Relaxed structures: amorphous Ti25Ge13Al5Te57 oxide

A learned potential made each cell by melting and quenching, and DFT then relaxed it at 0 K.

A cell of the glass, with its volume free (Al2Ge4O65Te19Ti8), relaxed in r2SCAN+rVV10:
98
Lattice="11.1067 0 0 0 11.1067 0 0 0 11.1067" pbc="T T T"
O 3.849 0.077 0.122
Ge 9.962 5.026 0.186
O 8.38 7.763 0.224
O 1.403 2.263 0.303
O 1.803 4.757 0.286
O 4.551 8.604 0.306
O 8.231 4.9 0.459
Al 0.864 0.667 0.79
Ti 8.486 0.888 0.946
O 5.583 5.646 0.875
O 6.338 0.833 1.004
O 10.668 6.462 0.991
O 10.272 0.901 1.052
Te 1.305 7.202 1.267
O 8.368 10.24 1.372
O 10.59 3.812 1.571
Te 4.455 9.87 1.714
Ti 7.875 8.608 1.821
Ti 1.356 3.986 1.914
Te 6.9 4.858 1.93
O 8.27 2.411 2.082
O 1.795 0.344 2.321
O 2.713 2.832 2.412
O 0.51 8.517 2.369
O 6.144 9.032 2.437
O 3.023 8.818 2.511
O 1.675 5.853 2.585
O 7.35 6.551 2.69
O 9.042 8.251 3.182
Te 9.527 3.054 3.327
O 9.018 4.881 3.328
O 5.093 4.785 3.406
Ti 1.262 9.815 3.494
O 0.639 3.923 3.789
Te 2.368 1.589 3.86
Ge 8.877 6.619 3.876
O 10.936 10.808 3.895
O 8.094 10.911 4.06
O 4.27 1.944 4.3
O 10.69 6.691 4.541
Te 6.321 10.567 4.526
O 2.734 10.817 4.52
O 7.902 2.974 4.654
Ti 1.345 5.341 4.698
Te 4.234 7.607 4.658
Te 4.694 3.814 4.905
O 2.879 4.178 4.895
O 2.605 6.729 4.928
Al 9.586 10.765 5.006
O 1.148 8.92 5.249
O 6.42 8.871 5.267
O 8.173 6.762 5.465
Ge 10.734 8.071 5.693
O 5.18 6.491 5.899
Ge 7.869 1.917 6.033
O 9.586 9.325 5.96
O 6.552 0.684 6.058
O 9.407 1.058 6.145
O 3.751 8.803 6.05
O 0.776 5.059 6.424
O 0.955 0.239 6.531
Ti 2.446 10.099 6.472
Ti 6.785 7.189 6.599
Te 0.628 2.051 6.863
O 2.496 2.502 6.966
O 10.615 7.277 7.263
O 3.695 0.075 7.352
O 9.484 4.293 7.413
O 7.242 2.765 7.46
O 7.14 5.672 7.678
Te 4.177 1.84 7.829
Ti 10.742 5.563 7.834
Te 2.612 6.586 7.948
O 6.474 8.452 7.854
O 1.751 9.293 8.048
O 3.876 5.2 8.18
Te 7.872 4.21 8.587
O 0.411 1.821 8.71
O 1.195 5.759 8.923
Te 7.495 11.057 9.042
Te 0.291 10.079 9.104
O 5.632 1.042 9.329
O 3.356 2.052 9.485
O 3.232 7.414 9.513
Te 5.039 8.726 9.45
O 5.914 4.099 9.586
O 9.633 6.027 9.598
Te 8.961 7.923 9.573
O 9.088 10.03 9.557
O 5.781 6.954 9.745
O 10.879 8.352 9.835
Te 1.396 3.419 9.921
O 10.632 3.877 10.074
O 8.187 1.257 10.211
Te 4.702 5.402 10.19
O 6.613 9.76 10.176
O 1.142 10.482 10.719
Te 4.945 1.599 11.103

A cell of the glass, with its volume free (Al2Ge4O67Te19Ti9), relaxed in r2SCAN+rVV10:
101
Lattice="11.4572 0 0 0 11.4572 0 0 0 11.4572" pbc="T T T"
O 2.46 2.978 0.316
O 4.453 9.954 0.38
O 7.771 3.641 0.478
O 10.578 9.806 0.595
Ge 6.932 2.18 0.705
O 9.022 7.606 0.686
Te 9.887 4.777 0.762
Te 1.976 6.655 0.874
O 0.239 7.459 1.249
Te 2.827 9.904 1.209
O 2.886 0.548 1.325
O 5.264 2.524 1.29
Te 1.453 1.744 1.367
Ti 3.935 3.696 1.482
O 0.007 4.361 1.684
O 3.158 7.85 1.694
O 7.629 9.711 1.824
O 10.589 0.501 2
O 7.489 1.041 2.009
Te 6.286 10.981 2.098
O 4.535 5.197 2.339
O 6.722 6.858 2.255
Ti 8.117 7.904 2.359
O 1.813 5.887 2.675
O 2.643 3.12 2.871
O 0.32 9.538 2.951
O 3.335 10.018 3.068
Ti 1.01 4.443 3.42
O 9.495 7.134 3.368
Te 10.28 10.782 3.417
Ti 5.19 6.517 3.463
O 11.377 2.843 3.772
O 5.327 8.391 3.841
O 6.432 10.922 3.982
Te 0.652 8.061 4.093
O 3.124 0.813 4.29
O 7.81 8.511 4.421
O 0.141 0.138 4.453
O 4.909 3.008 4.502
Te 9.549 4.448 4.526
O 11.36 5.387 4.524
Ti 3.171 2.506 4.743
O 7.737 3.315 4.74
O 6.172 5.629 4.708
O 3.688 6.657 4.684
O 9.194 0.81 4.805
Ti 2.97 10.502 4.789
O 2.294 4.34 5.005
Ti 6.15 9.312 5.079
Ti 11.079 1.827 5.242
Ge 6.187 3.951 5.197
Ge 9.137 7.585 5.168
O 1.84 9.025 5.172
O 10.706 8.472 5.321
Te 7.471 0.924 5.637
O 8.958 5.861 5.71
O 1.394 2.096 5.773
O 4.475 10.163 5.854
O 10.081 3.346 5.955
Te 2.739 5.862 6.052
O 7.391 10.54 6.291
O 2.348 11.163 6.65
O 3.636 2.2 6.746
O 6.135 8.266 6.765
O 4.123 5.017 6.94
O 6.17 3.661 6.967
O 8.889 8.085 6.973
O 11.072 0.865 7.069
O 8.253 1.508 7.254
Te 1.994 1.384 7.536
Ti 3.864 10.333 7.718
Al 4.505 3.419 7.849
Te 7.317 5.367 7.913
Te 7.477 8.801 7.949
Te 9.625 0.221 8.031
O 3.205 8.788 8.233
O 0.129 3.931 8.556
O 3.159 0.273 8.835
O 2.868 3.502 8.788
O 2.058 6.111 8.787
O 5.435 10.809 8.754
O 8.675 4.498 8.932
O 5.245 2.233 8.98
O 7.361 7.074 8.981
O 5.912 4.891 9.164
O 9.716 1.708 9.26
Ge 10.037 3.427 9.274
Al 2.872 7.581 9.433
O 10.562 10.774 9.583
Te 1.631 4.514 9.712
Te 4.902 0.744 10.025
O 4.464 7.13 10.069
Te 5.598 5.894 10.828
O 1.83 8.001 10.773
O 6.741 0.942 10.874
O 10.673 5.901 10.851
O 10.354 3.363 11.02
O 0.605 0.817 11.232
O 4.226 4.694 11.222
Te 10.607 7.988 11.179
Te 10.281 0.104 11.362

A cell of the glass, with its volume free (Al2Ge5O67Te19Ti8), relaxed in r2SCAN+rVV10:
101
Lattice="11.4435 0 0 0 11.4435 0 0 0 11.4435" pbc="T T T"
O 2.8 1.984 0.202
O 7.838 6.392 0.209
O 9.355 10.382 0.354
Te 7.992 4.499 0.548
O 9.852 4.633 0.577
Te 4.058 6.285 0.63
Ti 0.393 10.102 0.555
Ti 11.058 6.149 0.73
Te 5.162 9.496 0.672
O 10.875 8.155 0.77
Ge 8.98 0.568 0.895
O 4.049 11.071 1.018
O 7.276 0.807 1.341
O 1.039 5.484 1.414
O 4.964 2.295 1.457
O 4.001 8.307 1.56
O 1.464 11.392 1.709
O 5.472 5.422 1.752
Te 3.148 0.994 1.896
O 10.145 0.849 2.164
O 7.928 4.98 2.529
O 10.132 6.549 2.472
Te 9.876 8.482 2.506
O 6.235 9.675 2.552
O 11.393 9.712 2.554
Te 10.711 2.814 2.728
Te 6.53 1.741 2.878
Te 6.52 5.977 3.286
O 5.09 0.642 3.408
O 3.407 6.276 3.467
Ti 0.521 11.322 3.53
Te 1.887 4.954 3.6
O 0.525 1.811 3.689
O 9.108 2.637 3.764
O 11.204 4.396 3.896
O 7.545 0.374 3.96
O 0.991 6.549 4.076
Te 2.853 7.999 4.159
Te 6.287 10.305 4.289
O 2.033 10.996 4.32
O 5.879 4.609 4.358
O 10.312 8.078 4.413
Ti 10.417 6.206 4.471
O 4.713 8.331 4.638
O 7.904 9.299 4.588
O 8.479 6.311 4.813
O 10.839 10.9 5.002
O 2.414 4.54 5.406
O 7.007 2.58 5.525
Te 8.748 2.028 5.595
Ti 8.178 7.888 5.727
O 2.816 1.75 5.761
O 2.782 7.601 5.992
O 9.374 3.685 6.191
Ti 5.904 4.235 6.272
O 10.785 5.866 6.254
Te 3.045 11.403 6.26
O 6.558 7.783 6.407
O 0.422 2.894 6.537
Ti 4.678 7.448 6.504
O 4.798 5.691 6.6
Ti 2.183 3.258 6.68
Te 11.017 10.536 6.842
O 0.367 8.88 7.002
O 4.916 3.025 7.095
Ge 10.899 4.295 7.058
O 9.243 8.427 7.15
O 1.312 11.39 7.153
O 7.255 4.84 7.338
O 3.929 0.403 7.882
O 1.11 4.856 7.974
O 4.378 8.155 8.161
O 8.155 2.26 8.298
Te 10.509 7.604 8.334
Al 4.301 2.047 8.398
O 2.688 2.836 8.467
Ge 8.307 4.039 8.458
O 10.032 4.312 8.598
O 10.776 1.326 8.679
O 8.983 6.738 9.183
O 8.479 11.106 9.195
Ge 9.112 1.24 9.364
Te 2.948 8.627 9.377
O 10.406 9.101 9.499
Te 0.946 1.338 9.748
Te 1.507 4.749 9.823
O 5.114 2.07 9.928
Te 7.155 6.938 9.881
O 7.578 4.506 9.982
O 2.893 6.937 10.203
Al 8.91 9.746 10.186
O 0.484 3.1 10.346
O 0.146 5.953 10.323
O 7.525 8.713 10.362
O 4.218 9.589 10.357
O 0.03 0.288 11.005
O 9.074 1.796 11.042
O 4.331 4.547 10.999
O 1.636 9.4 11.128
O 5.418 7.23 11.17
Ge 4.417 2.827 11.299

A cell of the glass, with its volume free (Al2Ge4O65Te19Ti8), relaxed in r2SCAN+rVV10:
98
Lattice="11.1355 0 0 0 11.1355 0 0 0 11.1355" pbc="T T T"
Te 9.648 1.447 0.322
O 3.286 7.331 0.276
Ti 6.829 10.968 0.303
O 7.785 1.724 0.363
O 11.068 8.091 0.374
Ti 5.094 8.09 0.541
O 0.745 10.809 0.51
O 1.252 5.45 0.604
O 7.721 6.31 0.658
Te 1.537 9.125 0.859
Te 8.64 4.583 0.999
O 8.435 10.322 1.159
Te 3.1 5.73 1.305
O 4.026 9.485 1.259
O 5.181 6.324 1.522
Te 2.528 1.935 1.59
O 4.313 2.482 1.59
O 9.931 2.712 1.671
O 5.844 0.191 1.919
O 10.077 5.487 1.883
O 6.298 8.439 1.963
O 2.814 0.228 2.415
Ti 6.77 6.708 2.367
Ti 9.183 9.384 2.52
O 7.664 4.756 2.626
O 2.65 6.672 2.822
O 8.712 7.628 2.84
O 11.047 9.637 2.776
Te 4.502 10.422 2.878
O 1.97 2.87 3.106
Te 5.673 2.603 3.156
O 4.717 4.19 3.548
Te 9.736 5.956 3.754
O 0.146 6.957 3.778
O 8.809 10.416 3.934
Te 11.118 2.483 4.029
O 4.583 1.267 4.094
O 6.457 6.482 4.138
O 10.885 4.327 4.177
Al 1.801 6.894 4.417
O 2.102 8.708 4.403
Ge 0.616 9.601 4.398
O 6.353 10.742 4.759
O 9.28 2.184 4.877
O 0.943 0.11 4.962
O 6.314 2.596 5.151
O 2.44 5.408 5.167
Te 3.734 4.099 5.341
O 4.653 8.058 5.344
O 10.438 9.073 5.503
Ti 8.006 10.195 5.545
O 7.368 8.542 5.576
O 0.823 2.511 5.739
Ti 5.662 0.798 5.873
O 8.006 4.565 5.946
Te 6.18 6.974 5.886
Ti 8.055 2.648 6.006
O 4.975 5.317 6.04
O 1.142 7.233 6.369
O 7.434 0.818 6.569
Ge 1.128 0.872 6.578
O 9.531 6.765 6.739
Te 3.689 8.946 6.798
O 4.746 10.52 6.831
O 2.796 1.397 7.032
Te 10.81 8.117 7.129
Ti 8.906 5.107 7.39
O 8.835 9.864 7.356
O 3.47 3.889 7.53
O 1.27 10.376 7.517
O 8.925 3.06 7.68
O 5.312 1.945 7.821
O 10.781 4.624 7.795
O 11.049 1.336 7.856
O 4.59 7.885 8.022
Te 1.756 5.274 8.178
Ge 10.633 2.949 8.436
Te 3.252 2.291 8.64
O 7.704 5.527 8.683
Te 7.465 9.555 8.653
Te 5.13 5.583 8.887
O 1.405 3.461 8.962
Te 6.513 2.243 9.322
O 0.856 6.59 9.263
Te 0.749 10.684 9.436
O 8.471 8.225 9.515
O 3.324 5.481 9.556
O 2.024 0.899 9.657
O 7.955 11.034 9.702
O 5.565 3.877 9.898
O 1.949 9.265 10.044
O 10.077 2.793 10.12
Al 7.95 6.641 10.059
O 5.917 6.811 10.12
O 5.568 1.061 10.394
O 9.667 5.819 10.41
O 6.096 9.464 10.714
Ge 0.097 6.439 10.879

A cell of the glass, with its volume free (Ge5O66Te19Ti9), relaxed in r2SCAN+rVV10:
99
Lattice="11.3054 0 0 0 11.3054 0 0 0 11.3054" pbc="T T T"
O 5.333 0.15 0.008
O 5.537 4.494 0.343
O 7.397 2.566 0.406
O 10.034 5.146 0.471
O 8.372 8.474 0.626
Ti 6.752 0.828 0.815
O 5.418 8.934 1.149
O 3.215 0.643 1.744
O 7.88 5.019 1.922
Ti 7.14 9.137 1.879
O 7.586 10.871 1.951
O 3.545 3.297 2.337
O 5.812 1.421 2.412
Ti 9.694 4.985 2.501
O 1.11 2.168 2.617
O 0.036 5.975 2.62
O 2.792 9.322 2.57
Te 1.84 4.004 2.704
Te 6.38 4.265 2.825
O 2.503 6.782 2.857
Te 0.58 7.754 2.884
Ge 4.164 1.687 2.979
O 10.142 3.325 2.984
Ge 2.423 11.003 3.013
Te 10.783 1.322 3.173
O 0.655 10.977 3.183
Te 3.927 7.889 3.473
O 7.251 8.531 3.501
O 5.783 5.857 3.569
O 10.104 8.226 3.675
O 3.262 0.683 4.228
O 9.264 5.524 4.191
O 4.927 2.735 4.434
O 7.456 3.693 4.407
O 1.978 4.104 4.535
O 0.993 7.851 4.76
O 10.959 1.544 5.026
O 3.501 9.044 4.983
Te 6.499 1.932 5.117
O 3.856 6.55 5.158
Te 7.178 9.485 5.43
O 8.895 11.047 5.449
Ti 9.198 4.327 5.544
Te 10.578 8.779 5.481
O 6.044 7.873 5.721
Te 5.574 6.052 5.834
O 8.642 8.328 5.936
O 5.368 0.431 5.998
O 11.033 4.288 5.982
Te 1.158 3.113 6.26
O 8.801 2.565 6.411
Ti 9.734 0.829 6.556
Te 2.898 8.267 6.638
O 6.332 2.899 6.733
O 2.047 10.037 6.707
O 8.546 5.404 6.834
O 10.67 7.464 6.877
O 7.077 9.919 7.317
O 10.826 10.824 7.421
O 3.766 2.145 7.493
O 2.113 4.327 7.497
O 4.825 6.333 7.605
Te 4.599 0.468 7.702
O 11.228 2.226 7.676
Ti 8.982 6.976 7.659
O 4.33 8.893 7.652
O 8.585 0.762 8.085
Ti 7.558 2.401 8.087
Ge 1.054 10.477 8.084
O 7.302 7.447 8.17
O 6.218 0.953 8.608
Te 3.605 3.86 8.67
Ti 5.601 7.734 8.704
O 1.843 0.524 8.882
Ti 7.572 10.613 8.952
O 1.249 8.981 9.052
Ge 10.677 2.852 9.234
O 8.96 3.122 9.243
O 6.466 3.511 9.221
O 9.629 6.403 9.306
O 9.067 9.454 9.338
O 0.19 4.378 9.503
O 6.032 9.507 9.61
O 2.714 2.812 9.942
O 3.203 5.423 10.092
O 5.983 6.43 10.106
O 4.108 8.006 10.262
O 11.285 1.778 10.514
Te 11.045 5.968 10.456
Te 1.814 1.114 10.714
O 3.166 10.302 10.662
O 7.878 11.254 10.705
Te 7.266 4.223 10.785
Te 1.651 9.015 10.922
Ge 4.856 9.732 10.957
O 10.929 8.356 11.147
Te 4.465 6.247 11.23
Te 9.517 9.77 11.165
O 0.767 10.679 11.209

A cell of the glass, with its volume free (Al2Ge4O65Te19Ti8), relaxed in r2SCAN+rVV10:
98
Lattice="11.4145 0 0 0 11.4145 0 0 0 11.4145" pbc="T T T"
O 4.95 10.544 0.033
O 4.062 4.427 0.07
Te 0.908 0.761 0.205
O 2.033 2.303 0.204
O 5.712 1.996 0.315
Ge 3.921 2.698 0.29
O 7.762 11.219 0.548
Ge 6.065 0.327 0.714
O 1.248 5.105 0.651
Ge 9.005 7.298 0.736
O 10.927 2.789 0.811
O 8.185 5.778 1.083
O 1.33 8.868 1.136
Te 9.09 2.605 1.247
Ti 1.066 6.861 1.226
O 10.685 7.092 1.165
O 8.116 8.605 1.509
O 10.323 10.135 1.512
Te 5.626 7.973 1.568
O 3.858 7.174 1.832
O 1.229 0.169 1.959
O 3.844 2.401 2.094
O 6.251 3.91 2.101
Te 8.634 10.567 2.174
Al 0.525 9.978 2.255
O 9.329 1.09 2.356
O 5.782 0.159 2.456
O 9.03 3.806 2.69
Ti 7.582 5.123 2.725
O 6.319 6.669 2.789
O 1.626 6.564 3.014
O 3.78 4.754 3.17
Te 4.994 3.261 3.341
O 8.882 6.276 3.708
Te 3.381 6.532 3.698
O 6.406 9.208 3.748
O 0.523 9.303 3.863
Ti 5.349 10.941 4.117
O 9.019 8.917 4.329
O 6.902 4.496 4.488
O 10.836 2.308 4.627
O 4.062 9.572 4.59
Te 10.353 5.641 4.703
Te 1.249 2.762 4.832
Te 7.413 8.083 4.818
O 4.387 0.827 4.865
O 10.243 11.095 4.95
Ti 10.694 9.265 5.13
O 6.854 11.34 5.182
O 1.797 1.083 5.372
O 2.406 5.662 5.363
O 10.655 7.262 5.615
Te 9.607 1.211 5.788
O 3.323 3.141 5.835
O 9.315 4.804 6.002
Te 3.04 9.149 6.13
Te 7.161 4.986 6.32
O 5.028 5.185 6.278
Ti 3.49 1.216 6.504
O 7.351 8.986 6.532
O 0.818 3.501 6.64
Te 3.272 4.818 6.814
O 11.303 9.403 6.898
O 4.311 8.074 6.965
O 3.551 10.725 7.018
Te 6.906 10.803 7.019
O 7.275 3.329 7.1
O 10.831 1.168 7.229
O 8.647 11.366 7.255
O 5 1.687 7.526
O 1.606 7.344 7.732
O 2.287 1.46 7.94
Ge 0.729 2.162 7.876
Te 11.329 7.894 8.075
O 8.437 5.445 8.593
O 6.406 7.019 8.617
Al 4.787 7.833 8.711
Te 9.41 3.807 8.829
O 5.701 9.45 8.94
Te 5.743 2.341 9.173
O 3.976 6.292 9.212
O 0.12 2.484 9.477
O 6.271 0.566 9.556
O 1.862 4.468 9.623
O 0.385 9.01 9.613
Te 4.459 10.701 9.574
O 3.459 8.931 9.712
O 3.985 2.167 9.951
O 8.293 2.929 9.977
Te 7.158 6.101 10.028
O 10.442 4.741 10.217
O 8.574 7.375 10.423
Ti 2.988 5.561 10.485
Ti 1.837 9.023 10.681
Ti 0.53 3.901 10.835
O 2.14 10.916 10.869
O 2.03 7.158 10.998
O 5.822 7.207 11.293
